Relaxed structures from a DFT study of C at the coincidence interface of Ir(111) with two sheets of graphene

They can include metastable forms and reference structures, such as a clean host or a free molecule. Learned potentials proposed many of the starting structures, and made any amorphous part.

A periodic cell (C65Ir78), relaxed in r2SCAN+rVV10 with the first 45 atoms held:
143
Lattice="9.4881 2.3477 0 -6.7772 7.0431 0 0 0 21.2201" pbc="T T T"
C 3.05 2.923 15.639
C 5.421 3.511 15.639
C 4.066 3.901 15.63
C 3.727 5.27 15.639
C 1.017 0.967 15.684
C 3.389 1.554 15.655
C 5.76 2.142 15.655
C 0.678 2.336 15.676
C -0.678 2.728 15.681
C 8.132 2.728 15.684
C 1.695 3.314 15.655
C -1.017 4.097 15.677
C 7.792 4.097 15.676
C -2.373 4.488 15.678
C 6.437 4.489 15.655
C 1.356 4.683 15.658
C 0 5.075 15.678
C 2.372 5.661 15.655
C -2.712 5.858 15.677
C 6.098 5.858 15.658
C -4.067 6.249 15.681
C 4.743 6.248 15.655
C -0.339 6.445 15.677
C -1.695 6.837 15.678
C 2.033 7.031 15.676
C 0.677 7.423 15.681
C -4.405 7.619 15.676
C 4.404 7.618 15.676
C 3.049 8.009 15.684
C -2.033 8.207 15.658
C 0.338 8.793 15.676
C 2.71 9.379 15.696
Ir -1.356 2.334 19.129
Ir 1.353 2.339 19.13
Ir 4.063 2.337 19.133
Ir 6.775 2.333 19.13
Ir -2.71 4.682 19.129
Ir 0 4.686 19.129
Ir 2.712 4.686 19.133
Ir 5.422 4.681 19.133
Ir -4.069 7.033 19.129
Ir -1.358 7.031 19.129
Ir 1.357 7.033 19.129
Ir 4.069 7.032 19.13
Ir 2.71 9.379 19.128
Ir -0.001 1.551 0.076
Ir 2.708 1.552 0.077
Ir 5.422 1.551 0.075
Ir -1.354 3.9 0.078
Ir 1.353 3.901 0.08
Ir 4.064 3.9 0.08
Ir 6.777 3.899 0.076
Ir -5.423 6.246 0.077
Ir -2.711 6.248 0.076
Ir 0.001 6.247 0.079
Ir 2.709 6.247 0.08
Ir 5.421 6.247 0.075
Ir 1.355 8.593 0.08
Ir 1.355 0.766 2.275
Ir -2.711 3.113 2.274
Ir -0.003 3.11 2.276
Ir 2.71 3.112 2.276
Ir 5.422 3.115 2.274
Ir 8.131 3.115 2.275
Ir -4.066 5.462 2.275
Ir -1.357 5.462 2.276
Ir 1.355 5.461 2.28
Ir 4.071 5.462 2.275
Ir -2.712 7.81 2.275
Ir -0.003 7.814 2.276
Ir 2.712 7.81 2.277
Ir -1.349 2.332 4.498
Ir 1.363 2.329 4.495
Ir 4.067 2.325 4.497
Ir 6.778 2.32 4.498
Ir -2.712 4.676 4.498
Ir 0.002 4.68 4.502
Ir 2.706 4.676 4.5
Ir 5.415 4.679 4.497
Ir -4.066 7.023 4.504
Ir -1.358 7.017 4.497
Ir 1.358 7.019 4.501
Ir 4.062 7.029 4.497
Ir 2.713 9.371 4.498
Ir 2.718 1.544 6.696
Ir 5.43 1.546 6.698
Ir -0.006 1.55 6.697
Ir -1.361 3.876 6.705
Ir 1.359 3.887 6.694
Ir 4.079 3.894 6.699
Ir 6.776 3.89 6.664
Ir -5.425 6.243 6.698
Ir -2.714 6.231 6.7
Ir -0.004 6.236 6.696
Ir 2.712 6.24 6.694
Ir 5.42 6.227 6.701
Ir 1.347 8.595 6.701
Ir 1.372 0.764 8.874
Ir 5.341 3.05 8.909
Ir 0.045 3.135 8.86
Ir 2.703 3.101 8.878
Ir 8.224 3.062 8.907
Ir -2.719 3.194 8.919
Ir -4.081 5.46 8.876
Ir -1.354 5.462 8.879
Ir 1.354 5.453 8.869
Ir 4.017 5.474 8.861
Ir -2.715 7.785 8.877
Ir 0.002 7.751 8.858
Ir 2.716 7.792 8.875
C 6.784 3.875 9.875
C -0.024 0.207 12.417
C 2.347 0.794 12.364
C 4.721 1.381 12.377
C -0.363 1.577 12.443
C 7.093 1.967 12.444
C 2.009 2.163 12.365
C 0.653 2.554 12.392
C 4.382 2.751 12.399
C 3.026 3.141 12.361
C -2.056 3.337 12.444
C -3.412 3.727 12.412
C 0.315 3.924 12.376
C -1.04 4.314 12.392
C 2.687 4.511 12.356
C 1.332 4.902 12.35
C -3.751 5.097 12.367
C 5.06 5.097 12.416
C -5.107 5.489 12.367
C 3.704 5.489 12.366
C -1.379 5.684 12.356
C -2.735 6.075 12.357
C 0.994 6.272 12.359
C -0.362 6.663 12.362
C -5.447 6.859 12.377
C 3.365 6.859 12.364
C 2.01 7.251 12.373
C -3.073 7.446 12.351
C -0.7 8.033 12.389
C 1.67 8.62 12.416
C -1.716 1.968 12.488
C 6.754 3.337 12.485
C 5.396 3.728 12.455

A periodic cell (C65Ir78), relaxed in r2SCAN+rVV10 with the first 45 atoms held:
143
Lattice="9.4881 2.3477 0 -6.7772 7.0431 0 0 0 21.2201" pbc="T T T"
C 3.05 2.923 15.639
C 5.421 3.511 15.639
C 4.066 3.901 15.63
C 3.727 5.27 15.639
C 1.017 0.967 15.684
C 3.389 1.554 15.655
C 5.76 2.142 15.655
C 0.678 2.336 15.676
C -0.678 2.728 15.681
C 8.132 2.728 15.684
C 1.695 3.314 15.655
C -1.017 4.097 15.677
C 7.792 4.097 15.676
C -2.373 4.488 15.678
C 6.437 4.489 15.655
C 1.356 4.683 15.658
C 0 5.075 15.678
C 2.372 5.661 15.655
C -2.712 5.858 15.677
C 6.098 5.858 15.658
C -4.067 6.249 15.681
C 4.743 6.248 15.655
C -0.339 6.445 15.677
C -1.695 6.837 15.678
C 2.033 7.031 15.676
C 0.677 7.423 15.681
C -4.405 7.619 15.676
C 4.404 7.618 15.676
C 3.049 8.009 15.684
C -2.033 8.207 15.658
C 0.338 8.793 15.676
C 2.71 9.379 15.696
Ir -1.356 2.334 19.129
Ir 1.353 2.339 19.13
Ir 4.063 2.337 19.133
Ir 6.775 2.333 19.13
Ir -2.71 4.682 19.129
Ir 0 4.686 19.129
Ir 2.712 4.686 19.133
Ir 5.422 4.681 19.133
Ir -4.069 7.033 19.129
Ir -1.358 7.031 19.129
Ir 1.357 7.033 19.129
Ir 4.069 7.032 19.13
Ir 2.71 9.379 19.128
Ir -0.001 1.553 0.08
Ir 2.708 1.553 0.079
Ir 5.422 1.552 0.075
Ir -1.354 3.899 0.079
Ir 1.353 3.899 0.08
Ir 4.066 3.9 0.076
Ir 6.779 3.9 0.079
Ir -5.424 6.249 0.077
Ir -2.711 6.248 0.074
Ir 0 6.246 0.078
Ir 2.711 6.247 0.077
Ir 5.423 6.249 0.077
Ir 1.356 8.596 0.076
Ir 1.357 0.766 2.276
Ir -2.711 3.116 2.276
Ir 0.001 3.115 2.28
Ir 2.716 3.115 2.275
Ir 5.423 3.114 2.274
Ir 8.131 3.111 2.276
Ir -4.066 5.463 2.274
Ir -1.357 5.467 2.274
Ir 1.358 5.464 2.276
Ir 4.068 5.463 2.274
Ir -2.709 7.811 2.273
Ir -0.001 7.811 2.274
Ir 2.711 7.81 2.275
Ir -1.351 2.334 4.501
Ir 1.353 2.329 4.5
Ir 4.061 2.333 4.496
Ir 6.785 2.334 4.497
Ir -2.712 4.671 4.497
Ir 0.004 4.673 4.501
Ir 2.708 4.682 4.496
Ir 5.422 4.678 4.497
Ir -4.064 7.022 4.497
Ir -1.353 7.017 4.497
Ir 1.359 7.025 4.497
Ir 4.068 7.024 4.503
Ir 2.72 9.373 4.495
Ir 0.006 1.542 6.692
Ir 2.726 1.548 6.699
Ir 5.423 1.545 6.664
Ir -1.356 3.892 6.696
Ir 1.361 3.895 6.694
Ir 4.068 3.882 6.701
Ir 6.775 3.88 6.702
Ir -5.413 6.24 6.696
Ir -2.7 6.242 6.698
Ir -0.006 6.249 6.7
Ir 2.71 6.244 6.697
Ir 5.421 6.233 6.699
Ir 1.351 8.595 6.695
Ir 1.349 0.754 8.874
Ir -2.704 3.118 8.878
Ir 0.006 3.107 8.867
Ir 2.667 3.128 8.86
Ir 8.18 3.139 8.855
Ir 5.419 3.202 8.917
Ir -4.068 5.439 8.877
Ir -1.348 5.404 8.86
Ir 1.364 5.449 8.877
Ir 4.054 5.465 8.877
Ir -2.79 7.746 8.91
Ir 0.092 7.762 8.904
Ir 2.727 7.812 8.873
C 5.426 1.536 9.869
C -0.061 0.188 12.405
C 2.311 0.775 12.406
C -0.4 1.557 12.394
C -1.755 1.947 12.396
C 1.971 2.144 12.388
C 0.616 2.535 12.372
C 4.344 2.732 12.449
C 2.989 3.123 12.388
C -2.094 3.317 12.365
C 6.717 3.317 12.438
C -3.45 3.709 12.36
C 5.361 3.709 12.422
C 0.278 3.905 12.359
C -1.078 4.296 12.362
C 2.65 4.493 12.359
C 1.294 4.884 12.355
C -3.788 5.08 12.363
C 5.023 5.078 12.372
C -5.144 5.471 12.375
C 3.667 5.471 12.357
C -1.416 5.667 12.387
C -2.772 6.059 12.398
C 0.955 6.254 12.388
C -0.399 6.645 12.431
C -5.483 6.84 12.391
C 3.328 6.841 12.367
C 1.973 7.232 12.395
C -3.111 7.427 12.439
C 1.633 8.601 12.426
C 4.682 1.363 12.486
C 7.057 1.949 12.469
C -0.738 8.014 12.485

A periodic cell (C65Ir78), relaxed in r2SCAN+rVV10 with the first 45 atoms held:
143
Lattice="9.4881 2.3477 0 -6.7772 7.0431 0 0 0 21.2201" pbc="T T T"
C 3.05 2.923 15.639
C 5.421 3.511 15.639
C 4.066 3.901 15.63
C 3.727 5.27 15.639
C 1.017 0.967 15.684
C 3.389 1.554 15.655
C 5.76 2.142 15.655
C 0.678 2.336 15.676
C -0.678 2.728 15.681
C 8.132 2.728 15.684
C 1.695 3.314 15.655
C -1.017 4.097 15.677
C 7.792 4.097 15.676
C -2.373 4.488 15.678
C 6.437 4.489 15.655
C 1.356 4.683 15.658
C 0 5.075 15.678
C 2.372 5.661 15.655
C -2.712 5.858 15.677
C 6.098 5.858 15.658
C -4.067 6.249 15.681
C 4.743 6.248 15.655
C -0.339 6.445 15.677
C -1.695 6.837 15.678
C 2.033 7.031 15.676
C 0.677 7.423 15.681
C -4.405 7.619 15.676
C 4.404 7.618 15.676
C 3.049 8.009 15.684
C -2.033 8.207 15.658
C 0.338 8.793 15.676
C 2.71 9.379 15.696
Ir -1.356 2.334 19.129
Ir 1.353 2.339 19.13
Ir 4.063 2.337 19.133
Ir 6.775 2.333 19.13
Ir -2.71 4.682 19.129
Ir 0 4.686 19.129
Ir 2.712 4.686 19.133
Ir 5.422 4.681 19.133
Ir -4.069 7.033 19.129
Ir -1.358 7.031 19.129
Ir 1.357 7.033 19.129
Ir 4.069 7.032 19.13
Ir 2.71 9.379 19.128
Ir -0.003 1.554 0.077
Ir 2.709 1.554 0.076
Ir 5.421 1.553 0.08
Ir -1.357 3.903 0.079
Ir 1.352 3.903 0.08
Ir 4.065 3.902 0.077
Ir 6.777 3.902 0.076
Ir -2.711 6.25 0.079
Ir -0.002 6.25 0.079
Ir -5.423 6.251 0.078
Ir 2.71 6.251 0.076
Ir 5.422 6.251 0.079
Ir 1.355 8.597 0.078
Ir 1.354 0.772 2.276
Ir -2.715 3.116 2.276
Ir -0.001 3.118 2.277
Ir 2.71 3.12 2.275
Ir 5.419 3.12 2.275
Ir 8.131 3.119 2.276
Ir -4.069 5.468 2.277
Ir -1.357 5.467 2.28
Ir 1.359 5.467 2.276
Ir 4.065 5.466 2.275
Ir -2.714 7.819 2.276
Ir 0 7.815 2.277
Ir 2.71 7.815 2.276
Ir -1.349 2.336 4.497
Ir 1.355 2.333 4.499
Ir 4.066 2.328 4.499
Ir 6.778 2.336 4.499
Ir -2.709 4.687 4.501
Ir -0.006 4.683 4.501
Ir 2.703 4.686 4.498
Ir 5.427 4.687 4.498
Ir -4.07 7.024 4.498
Ir -1.354 7.027 4.502
Ir 1.35 7.036 4.498
Ir 4.064 7.031 4.499
Ir 2.71 9.378 4.505
Ir 0.005 1.553 6.699
Ir 2.719 1.555 6.7
Ir 5.411 1.562 6.704
Ir -1.354 3.897 6.695
Ir 1.367 3.903 6.702
Ir 4.065 3.9 6.666
Ir 6.769 3.906 6.7
Ir -5.426 6.241 6.701
Ir -2.715 6.246 6.696
Ir 2.707 6.237 6.701
Ir 5.417 6.234 6.703
Ir 0 6.251 6.696
Ir 1.35 8.6 6.7
Ir 1.349 0.755 8.878
Ir -2.668 3.145 8.861
Ir -0.01 3.115 8.879
Ir 2.63 3.063 8.915
Ir 5.505 3.077 8.915
Ir 8.145 3.124 8.877
Ir -4.065 5.473 8.879
Ir -1.357 5.464 8.871
Ir 1.307 5.489 8.861
Ir 4.057 5.558 8.914
Ir -2.711 7.761 8.861
Ir 0.004 7.807 8.879
Ir 2.696 7.822 8.877
C 4.063 3.899 9.884
C -1.39 5.448 12.345
C 0.983 0.949 12.357
C -0.373 1.34 12.355
C 3.356 1.536 12.414
C 2 1.927 12.396
C 5.725 2.122 12.417
C -0.712 2.709 12.357
C 8.097 2.709 12.357
C -2.069 3.1 12.368
C 6.741 3.101 12.397
C 1.661 3.297 12.415
C 0.305 3.687 12.369
C -2.407 4.47 12.361
C 6.402 4.471 12.415
C -3.762 4.86 12.371
C -0.034 5.056 12.36
C 2.338 5.642 12.412
C 0.982 6.034 12.367
C -4.101 6.231 12.357
C 4.71 6.229 12.417
C -5.456 6.622 12.355
C 3.354 6.62 12.395
C -1.729 6.818 12.362
C -3.084 7.209 12.369
C 0.644 7.404 12.356
C -0.713 7.796 12.371
C 3.016 7.99 12.356
C 1.659 8.382 12.355
C 4.371 2.512 12.463
C 4.032 3.883 12.483
C 2.675 4.274 12.461
C 5.05 4.862 12.464

A periodic cell (C64Ir78), relaxed in r2SCAN+rVV10 with the first 45 atoms held:
142
Lattice="9.4881 2.3477 0 -6.7772 7.0431 0 0 0 21.2201" pbc="T T T"
C 3.05 2.923 15.639
C 5.421 3.511 15.639
C 4.066 3.901 15.63
C 3.727 5.27 15.639
C 1.017 0.967 15.684
C 3.389 1.554 15.655
C 5.76 2.142 15.655
C 0.678 2.336 15.676
C -0.678 2.728 15.681
C 8.132 2.728 15.684
C 1.695 3.314 15.655
C -1.017 4.097 15.677
C 7.792 4.097 15.676
C -2.373 4.488 15.678
C 6.437 4.489 15.655
C 1.356 4.683 15.658
C 0 5.075 15.678
C 2.372 5.661 15.655
C -2.712 5.858 15.677
C 6.098 5.858 15.658
C -4.067 6.249 15.681
C 4.743 6.248 15.655
C -0.339 6.445 15.677
C -1.695 6.837 15.678
C 2.033 7.031 15.676
C 0.677 7.423 15.681
C -4.405 7.619 15.676
C 4.404 7.618 15.676
C 3.049 8.009 15.684
C -2.033 8.207 15.658
C 0.338 8.793 15.676
C 2.71 9.379 15.696
Ir -1.356 2.334 19.129
Ir 1.353 2.339 19.13
Ir 4.063 2.337 19.133
Ir 6.775 2.333 19.13
Ir -2.71 4.682 19.129
Ir 0 4.686 19.129
Ir 2.712 4.686 19.133
Ir 5.422 4.681 19.133
Ir -4.069 7.033 19.129
Ir -1.358 7.031 19.129
Ir 1.357 7.033 19.129
Ir 4.069 7.032 19.13
Ir 2.71 9.379 19.128
Ir -0.002 1.554 0.081
Ir 2.708 1.555 0.081
Ir 5.42 1.555 0.08
Ir -1.356 3.902 0.079
Ir 1.354 3.903 0.08
Ir 4.065 3.903 0.082
Ir 6.777 3.902 0.081
Ir -5.424 6.251 0.081
Ir -2.713 6.25 0.079
Ir -0.001 6.251 0.079
Ir 2.71 6.252 0.081
Ir 5.421 6.251 0.08
Ir 1.355 8.598 0.081
Ir 1.354 0.772 2.282
Ir -2.712 3.12 2.281
Ir -0.001 3.12 2.281
Ir 2.71 3.12 2.281
Ir 5.421 3.12 2.281
Ir 8.132 3.12 2.282
Ir -4.067 5.468 2.281
Ir -1.356 5.468 2.28
Ir 1.354 5.468 2.281
Ir 4.066 5.468 2.281
Ir -2.712 7.815 2.281
Ir -0.001 7.815 2.281
Ir 2.71 7.815 2.282
Ir -1.356 2.336 4.507
Ir 1.354 2.336 4.508
Ir 4.065 2.335 4.507
Ir 6.776 2.335 4.508
Ir -2.712 4.683 4.506
Ir -0.001 4.684 4.506
Ir 2.71 4.684 4.507
Ir 5.421 4.683 4.507
Ir -4.067 7.031 4.508
Ir -1.357 7.031 4.506
Ir 1.354 7.031 4.508
Ir 4.065 7.031 4.508
Ir 2.71 9.379 4.509
Ir -0.001 1.553 6.71
Ir 2.71 1.553 6.708
Ir 5.421 1.552 6.708
Ir -1.356 3.901 6.708
Ir 1.354 3.901 6.708
Ir 4.066 3.901 6.707
Ir 6.777 3.9 6.708
Ir -5.422 6.248 6.71
Ir -2.711 6.248 6.708
Ir -0.001 6.248 6.708
Ir 2.71 6.248 6.708
Ir 5.422 6.248 6.708
Ir 1.355 8.595 6.71
Ir 1.353 0.773 8.88
Ir -2.71 3.116 8.878
Ir -0.001 3.121 8.88
Ir 2.709 3.122 8.876
Ir 5.419 3.117 8.875
Ir 8.13 3.117 8.88
Ir -4.066 5.466 8.88
Ir -1.357 5.467 8.882
Ir 1.356 5.47 8.879
Ir 4.068 5.467 8.876
Ir -2.716 7.815 8.878
Ir -0.004 7.813 8.88
Ir 2.711 7.815 8.88
C 1.004 0.907 12.332
C -0.352 1.299 12.333
C 3.376 1.495 12.35
C 2.021 1.885 12.346
C -0.691 2.668 12.33
C 8.119 2.668 12.334
C -2.048 3.059 12.333
C 6.763 3.06 12.349
C 1.682 3.254 12.346
C 0.326 3.646 12.329
C -2.386 4.429 12.328
C -3.742 4.819 12.332
C -0.013 5.015 12.325
C -1.369 5.407 12.317
C 2.359 5.601 12.345
C 1.004 5.993 12.329
C -4.08 6.19 12.331
C 4.73 6.189 12.348
C -5.435 6.58 12.333
C 3.375 6.58 12.344
C -1.707 6.777 12.329
C -3.063 7.168 12.334
C 0.665 7.364 12.33
C -0.691 7.755 12.334
C 3.036 7.95 12.331
C 1.68 8.342 12.333
C 5.747 2.082 12.352
C 4.392 2.473 12.361
C 4.053 3.842 12.367
C 2.698 4.232 12.356
C 6.424 4.429 12.351
C 5.069 4.82 12.36

A periodic cell (C65Ir78), relaxed in r2SCAN+rVV10 with the first 45 atoms held:
143
Lattice="9.4881 2.3477 0 -6.7772 7.0431 0 0 0 21.2201" pbc="T T T"
C 3.05 2.923 15.639
C 5.421 3.511 15.639
C 4.066 3.901 15.63
C 3.727 5.27 15.639
C 1.017 0.967 15.684
C 3.389 1.554 15.655
C 5.76 2.142 15.655
C 0.678 2.336 15.676
C -0.678 2.728 15.681
C 8.132 2.728 15.684
C 1.695 3.314 15.655
C -1.017 4.097 15.677
C 7.792 4.097 15.676
C -2.373 4.488 15.678
C 6.437 4.489 15.655
C 1.356 4.683 15.658
C 0 5.075 15.678
C 2.372 5.661 15.655
C -2.712 5.858 15.677
C 6.098 5.858 15.658
C -4.067 6.249 15.681
C 4.743 6.248 15.655
C -0.339 6.445 15.677
C -1.695 6.837 15.678
C 2.033 7.031 15.676
C 0.677 7.423 15.681
C -4.405 7.619 15.676
C 4.404 7.618 15.676
C 3.049 8.009 15.684
C -2.033 8.207 15.658
C 0.338 8.793 15.676
C 2.71 9.379 15.696
Ir -1.356 2.334 19.129
Ir 1.353 2.339 19.13
Ir 4.063 2.337 19.133
Ir 6.775 2.333 19.13
Ir -2.71 4.682 19.129
Ir 0 4.686 19.129
Ir 2.712 4.686 19.133
Ir 5.422 4.681 19.133
Ir -4.069 7.033 19.129
Ir -1.358 7.031 19.129
Ir 1.357 7.033 19.129
Ir 4.069 7.032 19.13
Ir 2.71 9.379 19.128
Ir -0.002 1.555 0.077
Ir 2.709 1.557 0.083
Ir 5.42 1.555 0.077
Ir -1.357 3.901 0.076
Ir 1.355 3.903 0.077
Ir 4.065 3.903 0.079
Ir 6.775 3.901 0.083
Ir 5.421 6.249 0.077
Ir -5.422 6.251 0.077
Ir -2.713 6.251 0.075
Ir 0 6.25 0.076
Ir 2.712 6.25 0.083
Ir 1.355 8.598 0.077
Ir 1.352 0.771 2.278
Ir -2.706 3.12 2.279
Ir -0.001 3.119 2.273
Ir 2.704 3.12 2.279
Ir 5.424 3.114 2.279
Ir 8.135 3.119 2.278
Ir -4.067 5.468 2.273
Ir -1.356 5.467 2.276
Ir 1.353 5.472 2.279
Ir 4.07 5.473 2.279
Ir -2.714 7.811 2.279
Ir 0 7.815 2.273
Ir 2.71 7.818 2.278
Ir -1.358 2.337 4.506
Ir 1.357 2.333 4.505
Ir 4.079 2.341 4.482
Ir 6.779 2.338 4.506
Ir -2.712 4.684 4.501
Ir -0.001 4.682 4.502
Ir 2.708 4.67 4.483
Ir 5.411 4.693 4.482
Ir -4.064 7.032 4.505
Ir -1.354 7.031 4.502
Ir 1.355 7.028 4.506
Ir 4.063 7.032 4.506
Ir 2.711 9.379 4.505
Ir -0.002 1.545 6.703
Ir 2.711 1.556 6.692
Ir 5.427 1.558 6.698
Ir -1.36 3.895 6.699
Ir 1.357 3.894 6.699
Ir 4.066 3.901 6.687
Ir 6.775 3.899 6.692
Ir 0.007 6.248 6.7
Ir 2.714 6.248 6.694
Ir -5.428 6.254 6.703
Ir -2.714 6.255 6.699
Ir 5.415 6.25 6.699
Ir 1.363 8.599 6.702
Ir -2.716 3.115 8.868
Ir 2.712 3.121 8.864
Ir 5.418 3.117 8.865
Ir -0.004 3.175 8.867
Ir -4.015 5.442 8.868
Ir -1.357 5.467 8.874
Ir 1.361 5.464 8.869
Ir 4.069 5.465 8.865
Ir -2.712 7.82 8.867
Ir -0.047 7.783 8.868
Ir 1.447 0.835 8.968
Ir 8.03 3.166 8.968
Ir 2.72 7.703 8.969
C 2.71 9.381 9.891
C 4.434 2.561 12.344
C 3.077 2.952 12.346
C 5.452 3.539 12.348
C 2.739 4.323 12.344
C 5.112 4.91 12.344
C 3.756 5.302 12.346
C -1.327 5.496 12.348
C 2.4 0.604 12.419
C 4.773 1.192 12.354
C -1.665 1.779 12.422
C 7.146 1.778 12.419
C 2.061 1.974 12.395
C 0.705 2.365 12.416
C -2.004 3.148 12.373
C 6.808 3.148 12.397
C -3.36 3.54 12.353
C 0.367 3.735 12.369
C -0.988 4.126 12.365
C 1.384 4.714 12.354
C -3.699 4.91 12.368
C -5.055 5.302 12.416
C -2.683 5.888 12.364
C 1.046 6.084 12.374
C -0.31 6.475 12.366
C 3.417 6.672 12.395
C 2.061 7.062 12.422
C -3.022 7.257 12.371
C -0.648 7.844 12.37
C 0.029 0.018 12.493
C -0.311 1.39 12.471
C -5.391 6.67 12.469
C 1.722 8.43 12.473

A periodic cell (C65Ir77), relaxed in r2SCAN+rVV10 with the first 45 atoms held:
142
Lattice="9.4881 2.3477 0 -6.7772 7.0431 0 0 0 21.2201" pbc="T T T"
C 3.05 2.923 15.639
C 5.421 3.511 15.639
C 4.066 3.901 15.63
C 3.727 5.27 15.639
C 1.017 0.967 15.684
C 3.389 1.554 15.655
C 5.76 2.142 15.655
C 0.678 2.336 15.676
C -0.678 2.728 15.681
C 8.132 2.728 15.684
C 1.695 3.314 15.655
C -1.017 4.097 15.677
C 7.792 4.097 15.676
C -2.373 4.488 15.678
C 6.437 4.489 15.655
C 1.356 4.683 15.658
C 0 5.075 15.678
C 2.372 5.661 15.655
C -2.712 5.858 15.677
C 6.098 5.858 15.658
C -4.067 6.249 15.681
C 4.743 6.248 15.655
C -0.339 6.445 15.677
C -1.695 6.837 15.678
C 2.033 7.031 15.676
C 0.677 7.423 15.681
C -4.405 7.619 15.676
C 4.404 7.618 15.676
C 3.049 8.009 15.684
C -2.033 8.207 15.658
C 0.338 8.793 15.676
C 2.71 9.379 15.696
Ir -1.356 2.334 19.129
Ir 1.353 2.339 19.13
Ir 4.063 2.337 19.133
Ir 6.775 2.333 19.13
Ir -2.71 4.682 19.129
Ir 0 4.686 19.129
Ir 2.712 4.686 19.133
Ir 5.422 4.681 19.133
Ir -4.069 7.033 19.129
Ir -1.358 7.031 19.129
Ir 1.357 7.033 19.129
Ir 4.069 7.032 19.13
Ir 2.71 9.379 19.128
Ir -0.002 1.556 0.082
Ir 2.709 1.56 0.084
Ir 5.42 1.557 0.087
Ir -1.357 3.903 0.075
Ir 1.356 3.905 0.076
Ir 4.068 3.903 0.085
Ir 6.777 3.902 0.078
Ir -5.424 6.252 0.074
Ir -2.713 6.253 0.076
Ir 0 6.254 0.076
Ir 2.712 6.253 0.075
Ir 5.423 6.252 0.081
Ir 1.354 8.6 0.077
Ir 1.357 0.776 2.275
Ir -2.708 3.129 2.277
Ir 0.004 3.124 2.277
Ir 2.711 3.134 2.285
Ir 5.424 3.117 2.29
Ir 8.136 3.119 2.278
Ir -4.068 5.474 2.275
Ir -1.355 5.473 2.271
Ir 1.356 5.473 2.275
Ir 4.066 5.476 2.276
Ir -2.721 7.813 2.285
Ir -0.003 7.813 2.278
Ir 2.711 7.819 2.279
Ir 1.35 2.34 4.509
Ir 4.066 2.338 4.514
Ir 6.787 2.345 4.486
Ir -1.367 2.35 4.481
Ir -2.719 4.693 4.506
Ir 0.001 4.694 4.499
Ir 2.708 4.69 4.5
Ir 5.416 4.683 4.485
Ir -4.065 7.036 4.506
Ir -1.349 7.038 4.504
Ir 1.361 7.041 4.505
Ir 4.061 7.037 4.508
Ir 2.715 9.382 4.504
Ir -0.01 1.539 6.684
Ir 2.704 1.55 6.697
Ir 5.422 1.56 6.682
Ir -1.364 3.916 6.689
Ir 1.355 3.903 6.686
Ir 4.064 3.897 6.688
Ir 6.771 3.908 6.67
Ir -5.435 6.244 6.728
Ir -2.719 6.263 6.698
Ir 0.022 6.28 6.707
Ir 2.713 6.287 6.747
Ir 5.4 6.265 6.696
Ir 1.393 8.596 6.738
Ir 8.126 3.151 8.834
Ir 4.088 5.434 8.842
Ir 1.334 5.457 8.844
Ir -0.006 7.843 8.841
Ir 1.233 0.851 8.932
Ir -2.694 3.09 8.859
Ir 5.425 3.136 8.86
Ir 0.001 3.159 8.86
Ir 2.693 3.189 8.864
Ir -4.051 5.319 8.942
Ir -1.306 5.471 8.877
Ir -2.599 7.876 8.962
C -4.114 7.017 9.793
C -1.953 3.011 12.349
C 6.858 3.011 12.344
C 5.502 3.402 12.333
C 0.419 3.598 12.35
C 2.79 4.185 12.33
C 1.435 4.576 12.332
C 5.163 4.773 12.331
C 3.808 5.165 12.321
C 6.179 5.751 12.349
C 1.097 5.947 12.323
C -0.259 6.338 12.349
C 3.469 6.535 12.345
C 2.114 6.926 12.337
C 0.42 8.685 12.345
C -0.258 1.25 12.385
C 2.113 1.838 12.422
C 0.758 2.228 12.39
C 4.485 2.424 12.364
C 3.129 2.815 12.368
C -0.937 3.989 12.35
C 7.875 3.989 12.354
C -3.647 4.774 12.39
C -1.276 5.36 12.36
C -2.631 5.751 12.413
C -5.343 6.532 12.447
C -2.969 7.12 12.449
C 4.484 7.513 12.402
C -0.598 7.707 12.358
C -1.953 8.098 12.397
C 1.776 8.294 12.356
C 2.792 9.271 12.4
C -4.326 7.511 12.465
